Relaxed structures: Y3C2I

Films of Y3C2I with (11-20) faces were cut to different thicknesses. Each has the bulk's composition, and bare surfaces. Indices refer to the conventional cell of the ordered crystal (P-3m1). The in-plane lattice was held at the bulk's, and all atoms relaxed.

The (11-20) surface of Y3C2I (P-3m1), 3.7 Å film, relaxed in PBE (Quantum ESPRESSO):
12
Lattice="10.4358 0 0 0 6.467 0 0 0 14.8649" pbc="T T F"
I 0 3.233 5.993
Y 2.305 0.001 6.637
Y 8.131 6.466 6.637
Y 5.218 3.233 6.697
C 3.575 1.618 7.433
C 6.861 1.616 7.431
C 6.861 4.849 7.433
C 3.575 4.851 7.431
Y 5.218 0 8.168
Y 2.305 3.235 8.228
Y 8.131 3.232 8.228
I 0 0 8.872

The (11-20) surface of Y3C2I (P-3m1), 5.6 Å film, relaxed in PBE (Quantum ESPRESSO):
18
Lattice="10.4358 0 0 0 6.467 0 0 0 16.7297" pbc="T T F"
I 0 3.233 6.007
Y 2.68 0.694 6.518
Y 7.756 5.773 6.518
Y 5.218 3.233 6.725
C 6.745 1.285 6.784
C 3.691 5.182 6.784
I 0 0 8.365
Y 5.218 0 8.365
C 3.609 1.947 8.365
Y 8.058 2.354 8.365
Y 2.378 4.113 8.365
C 6.827 4.52 8.365
C 6.745 1.285 9.946
C 3.691 5.182 9.946
Y 5.218 3.233 10.005
Y 2.68 0.694 10.212
Y 7.756 5.773 10.212
I 0 3.233 10.723

The (11-20) surface of Y3C2I (P-3m1), 7.5 Å film, relaxed in PBE (Quantum ESPRESSO):
24
Lattice="10.4358 0 0 0 6.467 0 0 0 18.5946" pbc="T T F"
I 0 3.233 5.981
Y 2.639 0.694 6.504
Y 7.796 5.773 6.504
Y 5.218 3.233 6.782
C 6.74 1.235 6.945
C 3.696 5.232 6.945
I 0 0 8.115
C 3.58 1.991 8.136
C 6.856 4.476 8.136
Y 5.218 0 8.366
Y 8.015 2.381 8.358
Y 2.42 4.086 8.358
Y 2.42 0.852 10.236
Y 5.218 3.233 10.229
Y 8.015 5.615 10.236
C 6.856 1.243 10.459
I 0 3.233 10.48
C 3.58 5.224 10.459
C 3.696 1.999 11.65
C 6.74 4.468 11.65
Y 5.218 0 11.812
Y 7.796 2.539 12.091
Y 2.639 3.927 12.091
I 0 0 12.614
